Relaxed crystal structures

Zr5Pb3N (P63/mcm), relaxed in r2SCAN:
{"group": "P6_3/mcm", "cell": {"a": 8.561, "c": 5.851}, "sites": [["Zr", "4d", "1/3", "2/3", 0], ["Zr", "6g", 0.2162, 0, 0.25], ["Pb", "6g", 0.5959, 0, 0.25], ["N", "2b", 0, 0, 0]]}

Zr5Ir3N (P63/mcm), relaxed in r2SCAN:
{"group": "P6_3/mcm", "cell": {"a": 8.007, "c": 5.554}, "sites": [["Zr", "4d", "1/3", "2/3", 0], ["Zr", "6g", 0.23, 0, 0.25], ["Ir", "6g", 0.5913, 0, 0.25], ["N", "2b", 0, 0, 0]]}

Hf2Zr3Ir3N (P63/mcm), relaxed in r2SCAN:
{"group": "P6_3/mcm", "cell": {"a": 7.964, "c": 5.57}, "sites": [["Hf", "4d", "1/3", "2/3", 0], ["Zr", "6g", 0.2309, 0, 0.25], ["Ir", "6g", 0.59, 0, 0.25], ["N", "2b", 0, 0, 0]]}

Zr3Ta2Ir3N (P63/mcm), relaxed in r2SCAN:
{"group": "P6_3/mcm", "cell": {"a": 7.969, "c": 5.356}, "sites": [["Ta", "4d", "1/3", "2/3", 0], ["Zr", "6g", 0.233, 0, 0.25], ["Ir", "6g", 0.5838, 0, 0.25], ["N", "2b", 0, 0, 0]]}

Hf2Zr3Ir3S (P63/mcm), relaxed in r2SCAN:
{"group": "P6_3/mcm", "cell": {"a": 8.18, "c": 5.679}, "sites": [["Hf", "4d", "1/3", "2/3", 0], ["Zr", "6g", 0.2636, 0, 0.25], ["Ir", "6g", 0.5891, 0, 0.25], ["S", "2b", 0, 0, 0]]}

Hf2Zr3Ir3N (Cmcm), relaxed in r2SCAN:
{"group": "Cmcm", "cell": {"a": 13.755, "b": 8.023, "c": 5.523}, "sites": [["Zr", "8e", 0.3325, 0, 0], ["Zr", "4c", 0, 0.2314, 0.25], ["Hf", "8g", 0.1142, 0.8859, 0.25], ["Ir", "4c", 0, 0.5939, 0.25], ["Ir", "8g", 0.2961, 0.704, 0.25], ["N", "4a", 0, 0, 0]]}

Hf2Zr3Ir3N (P4/mmm), relaxed in r2SCAN:
{"group": "P4/mmm", "cell": {"a": 3.341, "c": 13.686}, "sites": [["N", "1a", 0, 0, 0], ["Zr", "1c", 0.5, 0.5, 0], ["Zr", "2g", 0, 0, 0.1561], ["Ir", "2h", 0.5, 0.5, 0.275], ["Hf", "2g", 0, 0, 0.3853], ["Ir", "1d", 0.5, 0.5, 0.5]]}
